Relaxed surfaces of Ti5N2 (C2/c)

Miller indices refer to the conventional cell with roughly a = 13.3 Å, b = 5.0 Å, c = 5.8 Å, beta = 104.3°. A slab's termination, or an adsorbate's site, needn't be the most stable one. Unless it was free, the lattice is the bulk crystal's, which may come from another functional.

A (510) slab with CO added as an adsorbate (1 C, 32 N, 1 O and 80 Ti atoms), relaxed in r2SCAN with the first 58 atoms held:
114
Lattice="11.4577 0 0 -1.6049 14.0283 0 0 0 23.852" pbc="T T F"
N 1.39 1.666 6.998
N 7.119 1.666 6.998
Ti 0.511 3.445 7.017
Ti 6.24 3.445 7.017
N 4.49 4.1 7.079
N 10.219 4.1 7.079
Ti 5.342 0.658 7.223
Ti 11.071 0.658 7.223
Ti 2.12 9.008 7.235
Ti 7.849 9.008 7.235
N 3.813 10.147 7.164
N 9.541 10.147 7.164
Ti 1.058 6.343 7.318
Ti 6.787 6.343 7.318
Ti 2.756 11.867 7.3
Ti 8.485 11.867 7.3
Ti 3.178 2.711 7.409
Ti 8.907 2.711 7.409
Ti -0.748 8.522 7.445
Ti 4.98 8.522 7.445
Ti 2.467 0.036 7.485
Ti 8.196 0.036 7.485
Ti 3.848 5.842 7.489
Ti 9.577 5.842 7.489
Ti -0.19 11.235 7.575
Ti 5.539 11.235 7.575
N 2.594 13.536 8.422
N 8.323 13.536 8.422
N 0.935 7.946 8.474
N 6.664 7.946 8.474
Ti 1.144 1.855 9.257
Ti 6.873 1.855 9.257
Ti 1.995 4.61 9.291
Ti 7.723 4.61 9.291
Ti -1.371 13.01 9.344
Ti 4.358 13.01 9.344
Ti 3.705 10.143 9.419
Ti 9.434 10.143 9.419
Ti 4.949 4.011 9.463
Ti 10.678 4.011 9.463
N 3.782 5.71 9.495
N 9.511 5.71 9.495
Ti 2.629 7.419 9.526
Ti 8.358 7.419 9.526
N -0.287 11.275 9.608
N 5.442 11.275 9.608
Ti 3.952 1.105 9.708
Ti 9.681 1.105 9.708
Ti 0.83 9.566 9.723
Ti 6.558 9.566 9.723
Ti 1.463 12.363 9.676
Ti 7.192 12.363 9.676
Ti -0.248 6.886 9.79
Ti 5.481 6.886 9.79
N 0.871 3.431 10.576
N 6.6 3.431 10.576
N 2.562 9.097 10.776
N 8.291 9.097 10.776
Ti 2.614 2.956 11.608
Ti 8.344 2.953 11.614
Ti 3.671 5.66 11.564
Ti 9.41 5.669 11.583
Ti 5.239 11.4 11.647
Ti 1.987 0.156 11.666
Ti 7.727 0.158 11.672
N 3.733 1.246 11.742
N 9.467 1.238 11.743
Ti -0.503 11.373 11.656
Ti 0.783 5.11 11.848
Ti 6.525 5.091 11.842
Ti 9.989 8.545 11.76
Ti -0.264 2.378 11.928
Ti 5.471 2.371 11.928
N -0.349 6.833 11.887
N 5.38 6.818 11.865
Ti 4.214 8.537 11.886
Ti 7.158 7.917 12.036
Ti 8.959 13.537 12.006
Ti 3.247 13.558 11.991
Ti 1.392 7.982 12.129
Ti 2.312 10.699 12.073
Ti 8.038 10.69 12.071
N 2.502 4.56 12.86
N 8.228 4.578 12.873
N -0.739 13 12.93
N 5.021 13.012 12.922
Ti 3.633 1.291 13.771
Ti 9.37 1.293 13.774
Ti 1.02 12.526 13.842
Ti 4.197 3.996 13.886
Ti 9.906 3.978 13.852
Ti 5.253 6.703 13.865
Ti 6.75 12.465 13.866
Ti 0.702 0.65 14.044
Ti 6.427 0.654 14.043
Ti -0.568 6.806 13.962
Ti 6.1 9.784 13.973
Ti 1.339 3.461 14.098
Ti 7.062 3.481 14.101
Ti 2.358 6.127 14.063
Ti 0.328 9.825 14.118
Ti 3.889 11.888 14.109
Ti 9.601 11.857 14.149
N 5.362 2.368 14.184
N 11.09 2.364 14.188
Ti 8.113 6.198 14.152
Ti 8.919 9.059 14.32
N 7.861 10.81 14.315
N 2.132 10.945 14.264
N 4.735 8.461 14.36
Ti 2.931 9.088 14.399
C 1.234 7.808 14.465
N 9.362 7.345 15.005
O 1.234 8.772 15.493

A (510) slab (32 N and 80 Ti atoms), relaxed in r2SCAN with the first 58 atoms held:
112
Lattice="11.4577 0 0 -1.6049 14.0283 0 0 0 23.852" pbc="T T F"
N 1.39 1.666 6.998
N 7.119 1.666 6.998
Ti 0.511 3.445 7.017
Ti 6.24 3.445 7.017
N 4.49 4.1 7.079
N 10.219 4.1 7.079
Ti 5.342 0.658 7.223
Ti 11.071 0.658 7.223
Ti 2.12 9.008 7.235
Ti 7.849 9.008 7.235
N 3.813 10.147 7.164
N 9.541 10.147 7.164
Ti 1.058 6.343 7.318
Ti 6.787 6.343 7.318
Ti 2.756 11.867 7.3
Ti 8.485 11.867 7.3
Ti 3.178 2.711 7.409
Ti 8.907 2.711 7.409
Ti -0.748 8.522 7.445
Ti 4.98 8.522 7.445
Ti 2.467 0.036 7.485
Ti 8.196 0.036 7.485
Ti 3.848 5.842 7.489
Ti 9.577 5.842 7.489
Ti -0.19 11.235 7.575
Ti 5.539 11.235 7.575
N 2.594 13.536 8.422
N 8.323 13.536 8.422
N 0.935 7.946 8.474
N 6.664 7.946 8.474
Ti 1.144 1.855 9.257
Ti 6.873 1.855 9.257
Ti 1.995 4.61 9.291
Ti 7.723 4.61 9.291
Ti -1.371 13.01 9.344
Ti 4.358 13.01 9.344
Ti 3.705 10.143 9.419
Ti 9.434 10.143 9.419
Ti 4.949 4.011 9.463
Ti 10.678 4.011 9.463
N 3.782 5.71 9.495
N 9.511 5.71 9.495
Ti 2.629 7.419 9.526
Ti 8.358 7.419 9.526
N -0.287 11.275 9.608
N 5.442 11.275 9.608
Ti 3.952 1.105 9.708
Ti 9.681 1.105 9.708
Ti 0.83 9.566 9.723
Ti 6.558 9.566 9.723
Ti 1.463 12.363 9.676
Ti 7.192 12.363 9.676
Ti -0.248 6.886 9.79
Ti 5.481 6.886 9.79
N 0.871 3.431 10.576
N 6.6 3.431 10.576
N 2.562 9.097 10.776
N 8.291 9.097 10.776
Ti 2.608 2.967 11.628
Ti 8.339 2.954 11.619
Ti 3.669 5.653 11.566
Ti 9.405 5.664 11.581
Ti -0.522 11.431 11.643
Ti 5.24 11.399 11.646
Ti 1.979 0.169 11.67
Ti 7.707 0.152 11.69
N 3.726 1.247 11.747
N 9.454 1.24 11.747
Ti 6.527 5.089 11.845
Ti 10.001 8.526 11.755
Ti -0.274 2.388 11.933
Ti 5.466 2.368 11.931
Ti 0.779 5.111 11.853
N -0.346 6.814 11.87
N 5.38 6.812 11.861
Ti 4.218 8.53 11.882
Ti 7.162 7.914 12.037
Ti 3.212 13.53 12.01
Ti 8.945 13.546 12.014
Ti 1.41 7.928 12.071
Ti 2.287 10.664 12.099
Ti 8.053 10.682 12.081
N 2.492 4.581 12.884
N 8.219 4.58 12.88
N -0.744 13.032 12.934
N 4.986 12.986 12.945
Ti 3.627 1.297 13.777
Ti 9.362 1.298 13.783
Ti 4.191 4.007 13.898
Ti 9.908 4.001 13.857
Ti 5.256 6.692 13.86
Ti -0.589 6.842 13.926
Ti 0.257 9.871 13.884
Ti 0.989 12.492 13.857
Ti 6.729 12.45 13.87
Ti 2.355 6.178 14.043
Ti 6.107 9.771 13.961
Ti 6.405 0.636 14.054
Ti 0.694 0.668 14.052
Ti 1.329 3.489 14.114
Ti 7.059 3.481 14.108
Ti 3.837 11.831 14.122
N 5.355 2.367 14.185
N 11.08 2.382 14.193
Ti 8.143 6.205 14.154
Ti 9.604 11.874 14.166
N 4.717 8.453 14.326
Ti 2.937 9.055 14.329
N 2.044 10.838 14.349
N 7.857 10.808 14.318
Ti 8.92 9.056 14.351
N 9.389 7.359 15.038

A (100) slab with CO added as an adsorbate (1 C, 32 N, 1 O and 80 Ti atoms), relaxed in r2SCAN with the first 60 atoms held:
114
Lattice="-11.4577 0 0 -5.7289 -9.9736 0 0 0 27.5635" pbc="T T F"
Ti -10.093 -5.146 6.367
Ti -4.364 -5.146 6.367
Ti -12.957 -4.828 6.367
Ti -7.229 -4.828 6.367
Ti -14.695 -7.658 7.381
Ti -8.966 -7.658 7.381
Ti -11.898 -7.141 7.443
Ti -6.169 -7.141 7.443
Ti -9.033 -2.833 7.443
Ti -3.304 -2.833 7.443
Ti -11.83 -2.316 7.381
Ti -6.102 -2.316 7.381
N -13.086 -8.765 7.92
N -7.357 -8.765 7.92
N -10.222 -1.208 7.92
N -4.493 -1.208 7.92
N -10.189 -6.209 8.064
N -4.46 -6.209 8.064
N -13.053 -3.765 8.064
N -7.324 -3.765 8.064
Ti -11.381 -9.665 8.718
Ti -5.652 -9.665 8.718
Ti -8.517 -0.309 8.718
Ti -2.788 -0.309 8.718
Ti -14.209 -5.3 8.808
Ti -8.48 -5.3 8.808
Ti -11.345 -4.674 8.808
Ti -5.616 -4.674 8.808
Ti -13.164 -7.784 9.885
Ti -7.435 -7.784 9.885
Ti -10.296 -7.174 9.891
Ti -4.567 -7.174 9.891
Ti -7.432 -2.8 9.891
Ti -1.703 -2.8 9.891
Ti -10.3 -2.19 9.885
Ti -4.571 -2.19 9.885
N -11.464 -8.706 10.592
N -5.735 -8.706 10.592
N -8.599 -1.268 10.592
N -2.87 -1.268 10.592
N -14.319 -6.277 10.659
N -8.59 -6.277 10.659
N -11.455 -3.696 10.659
N -5.726 -3.696 10.659
Ti -15.509 -9.69 11.203
Ti -9.78 -9.69 11.203
Ti -12.606 -5.289 11.248
Ti -6.878 -5.289 11.248
Ti -9.742 -4.685 11.248
Ti -4.013 -4.685 11.248
Ti -6.915 -0.284 11.203
Ti -1.186 -0.284 11.203
Ti -11.63 -7.843 12.532
Ti -5.902 -7.843 12.532
Ti -14.495 -7.169 12.532
Ti -8.766 -7.169 12.532
Ti -11.63 -2.804 12.532
Ti -5.902 -2.804 12.532
Ti -8.766 -2.131 12.532
Ti -3.037 -2.131 12.532
Ti -10.667 -5.297 13.827
Ti -4.927 -5.294 13.829
Ti -13.539 -4.667 13.83
Ti -7.789 -4.685 13.815
Ti -10.636 -0.293 13.844
Ti -13.499 -9.677 13.853
Ti -7.762 -9.681 13.857
Ti -4.898 -0.295 13.853
N -14.675 -6.255 14.43
N -8.938 -6.277 14.404
N -11.816 -3.704 14.416
N -6.081 -3.698 14.409
N -11.797 -8.704 14.456
N -6.069 -8.699 14.472
N -8.945 -1.274 14.453
N -3.205 -1.265 14.458
Ti -12.954 -7.152 15.134
Ti -4.362 -2.815 15.15
Ti -15.811 -7.791 15.159
Ti -10.081 -7.796 15.158
Ti -7.226 -7.156 15.178
Ti -10.096 -2.821 15.167
Ti -7.231 -2.182 15.159
Ti -1.492 -2.179 15.173
Ti -11.889 -9.634 16.319
Ti -6.167 -9.646 16.336
Ti -9.059 -5.312 16.259
Ti -3.373 -5.344 16.345
Ti -11.934 -4.656 16.287
Ti -6.204 -4.648 16.274
Ti -9.044 -0.354 16.321
Ti -3.292 -0.329 16.335
N -13.026 -6.253 16.97
N -7.312 -6.223 17.015
N -10.204 -3.765 17.013
N -4.501 -3.722 16.99
N -15.91 -8.796 17.091
N -10.156 -8.774 17.122
N -7.335 -1.174 17.126
N -1.575 -1.197 17.14
Ti -14.219 -7.787 17.622
Ti -11.314 -7.142 17.601
Ti -8.471 -2.84 17.619
Ti -2.764 -2.819 17.571
Ti -5.666 -2.191 17.61
Ti -8.531 -7.685 17.667
Ti -5.51 -7.101 17.669
Ti -11.393 -2.281 17.655
C -3.751 -6.392 18.746
Ti -7.498 -5.193 18.712
Ti -10.29 -4.857 18.695
Ti -13.32 -5.355 18.771
Ti -4.701 -4.55 18.828
O -3.44 -5.594 19.917

A (100) slab with CO added as an adsorbate (1 C, 32 N, 1 O and 80 Ti atoms), relaxed in r2SCAN with the first 60 atoms held:
114
Lattice="-11.4577 0 0 -5.7289 -9.9736 0 0 0 27.5635" pbc="T T F"
Ti -10.093 -5.146 6.367
Ti -4.364 -5.146 6.367
Ti -12.957 -4.828 6.367
Ti -7.229 -4.828 6.367
Ti -14.695 -7.658 7.381
Ti -8.966 -7.658 7.381
Ti -11.898 -7.141 7.443
Ti -6.169 -7.141 7.443
Ti -9.033 -2.833 7.443
Ti -3.304 -2.833 7.443
Ti -11.83 -2.316 7.381
Ti -6.102 -2.316 7.381
N -13.086 -8.765 7.92
N -7.357 -8.765 7.92
N -10.222 -1.208 7.92
N -4.493 -1.208 7.92
N -10.189 -6.209 8.064
N -4.46 -6.209 8.064
N -13.053 -3.765 8.064
N -7.324 -3.765 8.064
Ti -11.381 -9.665 8.718
Ti -5.652 -9.665 8.718
Ti -8.517 -0.309 8.718
Ti -2.788 -0.309 8.718
Ti -14.209 -5.3 8.808
Ti -8.48 -5.3 8.808
Ti -11.345 -4.674 8.808
Ti -5.616 -4.674 8.808
Ti -13.164 -7.784 9.885
Ti -7.435 -7.784 9.885
Ti -10.296 -7.174 9.891
Ti -4.567 -7.174 9.891
Ti -7.432 -2.8 9.891
Ti -1.703 -2.8 9.891
Ti -10.3 -2.19 9.885
Ti -4.571 -2.19 9.885
N -11.464 -8.706 10.592
N -5.735 -8.706 10.592
N -8.599 -1.268 10.592
N -2.87 -1.268 10.592
N -14.319 -6.277 10.659
N -8.59 -6.277 10.659
N -11.455 -3.696 10.659
N -5.726 -3.696 10.659
Ti -15.509 -9.69 11.203
Ti -9.78 -9.69 11.203
Ti -12.606 -5.289 11.248
Ti -6.878 -5.289 11.248
Ti -9.742 -4.685 11.248
Ti -4.013 -4.685 11.248
Ti -6.915 -0.284 11.203
Ti -1.186 -0.284 11.203
Ti -11.63 -7.843 12.532
Ti -5.902 -7.843 12.532
Ti -14.495 -7.169 12.532
Ti -8.766 -7.169 12.532
Ti -11.63 -2.804 12.532
Ti -5.902 -2.804 12.532
Ti -8.766 -2.131 12.532
Ti -3.037 -2.131 12.532
Ti -10.678 -5.302 13.83
Ti -4.926 -5.298 13.83
Ti -13.54 -4.672 13.841
Ti -7.792 -4.681 13.814
Ti -10.641 -0.301 13.842
Ti -13.497 -9.682 13.85
Ti -7.764 -9.679 13.853
Ti -4.896 -0.293 13.854
N -14.677 -6.262 14.439
N -8.942 -6.274 14.403
N -11.818 -3.701 14.418
N -6.076 -3.697 14.407
N -8.945 -1.276 14.449
N -11.799 -8.703 14.455
N -6.072 -8.699 14.462
N -3.203 -1.27 14.459
Ti -15.817 -7.802 15.142
Ti -10.079 -7.799 15.16
Ti -12.96 -7.159 15.154
Ti -7.222 -7.148 15.171
Ti -10.098 -2.821 15.164
Ti -4.351 -2.819 15.158
Ti -7.23 -2.186 15.156
Ti -1.478 -2.159 15.163
Ti -11.891 -9.637 16.314
Ti -6.175 -9.643 16.323
Ti -9.064 -5.309 16.258
Ti -11.96 -4.642 16.291
Ti -6.197 -4.648 16.27
Ti -9.038 -0.361 16.315
Ti -3.295 -0.326 16.331
Ti -3.374 -5.369 16.37
N -13.046 -6.276 17.001
N -7.315 -6.214 17.011
N -10.211 -3.752 17.002
N -4.474 -3.717 16.99
N -15.907 -8.803 17.088
N -10.16 -8.781 17.127
N -7.328 -1.179 17.124
N -1.576 -1.188 17.137
Ti -11.264 -7.09 17.551
Ti -5.519 -7.115 17.632
Ti -8.473 -2.836 17.619
Ti -2.722 -2.827 17.599
Ti -5.671 -2.2 17.605
Ti -14.26 -7.812 17.688
Ti -8.531 -7.687 17.661
Ti -11.386 -2.263 17.666
C -3.865 -6.294 18.712
Ti -7.478 -5.174 18.696
Ti -10.306 -4.82 18.687
Ti -13.262 -5.311 18.752
Ti -4.703 -4.475 18.808
O -14.23 -6.899 19.451

A (112) slab with CO added as an adsorbate (1 C, 16 N, 1 O and 40 Ti atoms), relaxed in r2SCAN with the first 29 atoms held:
58
Lattice="7.0824 0 0 -2.2131 11.2869 0 0 0 23.8804" pbc="T T F"
N 1.485 4.368 6.762
N 1.451 0.597 7.035
Ti 6.522 0.941 7.147
N 4.83 5.185 7.097
Ti 0.874 7.77 7.135
Ti 2.847 5.575 7.167
Ti 4.554 3.166 7.317
Ti -0.997 9.907 7.267
Ti 1.752 2.565 7.356
Ti 3.518 0.415 7.488
Ti -0.25 4.851 7.475
Ti 5.224 7.166 7.461
Ti 3.229 9.309 7.554
N 5.029 1.527 8.377
N -0.484 8.365 8.455
Ti 1.312 0.585 9.281
Ti 4.764 5.099 9.35
Ti 1.007 9.527 9.346
Ti 6.449 2.69 9.401
N -0.219 4.69 9.495
Ti 2.805 7.217 9.476
Ti 5.612 0.009 9.635
Ti -0.009 6.739 9.594
N 3.095 9.257 9.555
Ti 1.856 4.486 9.711
Ti 3.651 2.089 9.829
Ti 5.139 8.912 9.772
N -0.058 1.156 10.693
N 3.306 5.606 10.687
Ti -0.408 4.65 11.549
Ti 1.403 2.263 11.628
Ti 2.974 9.152 11.599
Ti 4.719 6.762 11.719
Ti 3.261 0.025 11.763
N 5.023 8.804 11.839
N 3.465 2.072 11.892
Ti 5.563 1.69 12.033
Ti 3.856 4.079 11.971
Ti 0.036 8.555 12.018
Ti -1.788 10.837 12.045
Ti 1.922 6.195 12.088
N 5.275 5.26 12.962
N 1.545 9.728 12.954
Ti 3.441 1.941 13.919
Ti -0.281 6.319 13.866
Ti 4.876 8.642 13.893
Ti 2.969 10.938 13.943
Ti 1.479 4.219 14.011
Ti 5.693 3.682 14.087
Ti 2.019 8.137 14.064
Ti 3.788 5.852 14.219
Ti 0.092 10.35 14.192
Ti 0.323 1.384 14.313
N 5.425 1.687 14.274
N 1.771 6.181 14.338
C -2.045 10.674 14.485
N 1.797 2.498 14.746
O -1.375 9.705 15.318

A (112) slab with CO added as an adsorbate (1 C, 16 N, 1 O and 40 Ti atoms), relaxed in r2SCAN with the first 29 atoms held:
58
Lattice="7.0824 0 0 -2.2131 11.2869 0 0 0 23.8804" pbc="T T F"
N 1.485 4.368 6.762
N 1.451 0.597 7.035
Ti 6.522 0.941 7.147
N 4.83 5.185 7.097
Ti 0.874 7.77 7.135
Ti 2.847 5.575 7.167
Ti 4.554 3.166 7.317
Ti -0.997 9.907 7.267
Ti 1.752 2.565 7.356
Ti 3.518 0.415 7.488
Ti -0.25 4.851 7.475
Ti 5.224 7.166 7.461
Ti 3.229 9.309 7.554
N 5.029 1.527 8.377
N -0.484 8.365 8.455
Ti 1.312 0.585 9.281
Ti 4.764 5.099 9.35
Ti 1.007 9.527 9.346
Ti 6.449 2.69 9.401
N -0.219 4.69 9.495
Ti 2.805 7.217 9.476
Ti 5.612 0.009 9.635
Ti -0.009 6.739 9.594
N 3.095 9.257 9.555
Ti 1.856 4.486 9.711
Ti 3.651 2.089 9.829
Ti 5.139 8.912 9.772
N -0.058 1.156 10.693
N 3.306 5.606 10.687
Ti -0.406 4.672 11.545
Ti 1.392 2.278 11.646
Ti 2.981 9.121 11.611
Ti 4.712 6.754 11.743
Ti 3.258 0.036 11.768
N 3.465 2.08 11.883
N 5.02 8.796 11.864
Ti -1.775 10.838 11.909
Ti 5.564 1.675 12.02
Ti 3.871 4.074 11.974
Ti 1.925 6.181 12.089
Ti 0.001 8.551 12.112
N 1.567 9.726 12.917
N 5.293 5.227 13.003
Ti 3.509 1.917 13.909
Ti -0.256 6.32 13.926
Ti 4.883 8.735 13.937
Ti 2.901 10.917 13.901
Ti 1.519 4.172 14.034
Ti 5.77 3.606 14.066
Ti 0.412 1.267 14.177
Ti 3.786 5.859 14.191
Ti 1.913 8.147 14.172
N 5.51 1.592 14.278
N 1.806 6.143 14.301
Ti 0.183 10.335 14.288
C -0.162 8.313 14.537
N 1.811 2.394 14.676
O -0.949 9.164 15.388

A (510) slab with O added as an adsorbate (32 N, 1 O and 80 Ti atoms), relaxed in r2SCAN with the first 58 atoms held:
113
Lattice="11.4577 0 0 -1.6049 14.0283 0 0 0 23.852" pbc="T T F"
N 1.39 1.666 6.998
N 7.119 1.666 6.998
Ti 0.511 3.445 7.017
Ti 6.24 3.445 7.017
N 4.49 4.1 7.079
N 10.219 4.1 7.079
Ti 5.342 0.658 7.223
Ti 11.071 0.658 7.223
Ti 2.12 9.008 7.235
Ti 7.849 9.008 7.235
N 3.813 10.147 7.164
N 9.541 10.147 7.164
Ti 1.058 6.343 7.318
Ti 6.787 6.343 7.318
Ti 2.756 11.867 7.3
Ti 8.485 11.867 7.3
Ti 3.178 2.711 7.409
Ti 8.907 2.711 7.409
Ti -0.748 8.522 7.445
Ti 4.98 8.522 7.445
Ti 2.467 0.036 7.485
Ti 8.196 0.036 7.485
Ti 3.848 5.842 7.489
Ti 9.577 5.842 7.489
Ti -0.19 11.235 7.575
Ti 5.539 11.235 7.575
N 2.594 13.536 8.422
N 8.323 13.536 8.422
N 0.935 7.946 8.474
N 6.664 7.946 8.474
Ti 1.144 1.855 9.257
Ti 6.873 1.855 9.257
Ti 1.995 4.61 9.291
Ti 7.723 4.61 9.291
Ti -1.371 13.01 9.344
Ti 4.358 13.01 9.344
Ti 3.705 10.143 9.419
Ti 9.434 10.143 9.419
Ti 4.949 4.011 9.463
Ti 10.678 4.011 9.463
N 3.782 5.71 9.495
N 9.511 5.71 9.495
Ti 2.629 7.419 9.526
Ti 8.358 7.419 9.526
N -0.287 11.275 9.608
N 5.442 11.275 9.608
Ti 3.952 1.105 9.708
Ti 9.681 1.105 9.708
Ti 0.83 9.566 9.723
Ti 6.558 9.566 9.723
Ti 1.463 12.363 9.676
Ti 7.192 12.363 9.676
Ti -0.248 6.886 9.79
Ti 5.481 6.886 9.79
N 0.871 3.431 10.576
N 6.6 3.431 10.576
N 2.562 9.097 10.776
N 8.291 9.097 10.776
Ti 3.705 5.609 11.546
Ti 8.34 2.953 11.626
Ti 9.429 5.644 11.559
Ti 7.709 0.145 11.685
Ti 1.972 0.173 11.671
N 3.721 1.259 11.745
N 9.451 1.255 11.749
Ti 2.601 2.971 11.653
Ti -0.533 11.426 11.651
Ti 5.205 11.378 11.66
Ti 0.83 5.122 11.832
Ti 6.574 5.101 11.802
N 5.398 6.783 11.826
Ti -0.267 2.403 11.938
Ti 5.458 2.397 11.935
N -0.348 6.813 11.861
Ti 9.918 8.501 11.899
Ti 1.373 7.958 12.011
Ti 7.115 7.963 12.046
Ti 4.163 8.439 11.974
Ti 3.212 13.556 11.996
Ti 8.925 13.561 12.003
Ti 2.288 10.696 12.099
Ti 8.013 10.695 12.093
N 8.253 4.577 12.872
N 2.515 4.657 12.928
N -0.789 13.041 12.919
N 4.962 13.002 12.921
Ti 3.632 1.304 13.778
Ti 9.364 1.295 13.781
Ti 5.435 6.6 13.819
Ti 4.195 4.019 13.889
Ti 9.917 4.017 13.908
Ti 2.615 6.451 13.922
Ti -0.386 6.706 13.878
Ti 0.215 9.821 13.92
Ti 6.647 12.439 13.897
Ti 0.913 12.549 13.879
Ti 0.681 0.695 14.047
Ti 6.417 0.663 14.044
Ti 8.145 6.204 13.997
Ti 5.88 9.614 14.004
Ti 7.044 3.54 14.117
Ti 1.313 3.591 14.128
N 4.244 8.058 14.131
Ti 3.798 11.913 14.147
Ti 9.52 11.906 14.124
N 5.368 2.384 14.188
N 11.097 2.409 14.185
N 10.365 8.422 14.272
Ti 8.599 9.098 14.337
N 7.723 10.838 14.347
N 1.967 10.969 14.33
O 7.055 7.888 14.379
Ti 2.921 9.301 14.545

A (510) slab with O added as an adsorbate (32 N, 1 O and 80 Ti atoms), relaxed in r2SCAN with the first 58 atoms held:
113
Lattice="11.4577 0 0 -1.6049 14.0283 0 0 0 23.852" pbc="T T F"
N 1.39 1.666 6.998
N 7.119 1.666 6.998
Ti 0.511 3.445 7.017
Ti 6.24 3.445 7.017
N 4.49 4.1 7.079
N 10.219 4.1 7.079
Ti 5.342 0.658 7.223
Ti 11.071 0.658 7.223
Ti 2.12 9.008 7.235
Ti 7.849 9.008 7.235
N 3.813 10.147 7.164
N 9.541 10.147 7.164
Ti 1.058 6.343 7.318
Ti 6.787 6.343 7.318
Ti 2.756 11.867 7.3
Ti 8.485 11.867 7.3
Ti 3.178 2.711 7.409
Ti 8.907 2.711 7.409
Ti -0.748 8.522 7.445
Ti 4.98 8.522 7.445
Ti 2.467 0.036 7.485
Ti 8.196 0.036 7.485
Ti 3.848 5.842 7.489
Ti 9.577 5.842 7.489
Ti -0.19 11.235 7.575
Ti 5.539 11.235 7.575
N 2.594 13.536 8.422
N 8.323 13.536 8.422
N 0.935 7.946 8.474
N 6.664 7.946 8.474
Ti 1.144 1.855 9.257
Ti 6.873 1.855 9.257
Ti 1.995 4.61 9.291
Ti 7.723 4.61 9.291
Ti -1.371 13.01 9.344
Ti 4.358 13.01 9.344
Ti 3.705 10.143 9.419
Ti 9.434 10.143 9.419
Ti 4.949 4.011 9.463
Ti 10.678 4.011 9.463
N 3.782 5.71 9.495
N 9.511 5.71 9.495
Ti 2.629 7.419 9.526
Ti 8.358 7.419 9.526
N -0.287 11.275 9.608
N 5.442 11.275 9.608
Ti 3.952 1.105 9.708
Ti 9.681 1.105 9.708
Ti 0.83 9.566 9.723
Ti 6.558 9.566 9.723
Ti 1.463 12.363 9.676
Ti 7.192 12.363 9.676
Ti -0.248 6.886 9.79
Ti 5.481 6.886 9.79
N 0.871 3.431 10.576
N 6.6 3.431 10.576
N 2.562 9.097 10.776
N 8.291 9.097 10.776
Ti 1.965 0.165 11.618
Ti 8.33 2.956 11.632
Ti 3.684 5.64 11.561
Ti 9.41 5.64 11.562
Ti -0.51 11.443 11.639
Ti 5.206 11.421 11.641
Ti 7.71 0.163 11.675
Ti 2.586 2.949 11.65
N 9.458 1.247 11.756
N 3.719 1.257 11.766
Ti 0.808 5.118 11.819
Ti 6.533 5.107 11.827
Ti 5.448 2.383 11.941
Ti 11.179 2.404 11.933
N -0.352 6.82 11.859
N 5.381 6.819 11.856
Ti 4.211 8.516 11.889
Ti 9.944 8.522 11.885
Ti 3.183 13.544 12.018
Ti 8.949 13.547 12.012
Ti 1.434 7.922 12.06
Ti 7.168 7.917 12.059
Ti 2.293 10.668 12.101
Ti 8.017 10.68 12.083
N 2.502 4.59 12.88
N 8.228 4.581 12.877
N 4.962 13.023 12.92
N -0.732 13.04 12.953
Ti 3.636 1.265 13.847
Ti 9.357 1.279 13.788
Ti 4.188 4.023 13.905
Ti 9.908 4.001 13.909
Ti -0.414 6.68 13.866
Ti 5.316 6.687 13.862
Ti 5.975 9.818 13.94
Ti 6.683 12.487 13.86
Ti 6.425 0.669 14.044
Ti 2.38 6.206 14.028
Ti 8.107 6.186 14.034
Ti 0.241 9.829 13.968
Ti 0.994 12.567 13.954
Ti 0.759 0.684 14.085
Ti 7.04 3.524 14.117
Ti 1.287 3.57 14.111
Ti 3.823 11.866 14.12
Ti 9.524 11.859 14.103
N 5.355 2.388 14.178
N 11.083 2.368 14.186
N 4.665 8.427 14.266
N 10.407 8.425 14.289
Ti 2.92 9.102 14.335
Ti 8.657 9.086 14.334
N 2.02 10.881 14.346
N 7.766 10.861 14.347
O 2.433 0.23 14.967
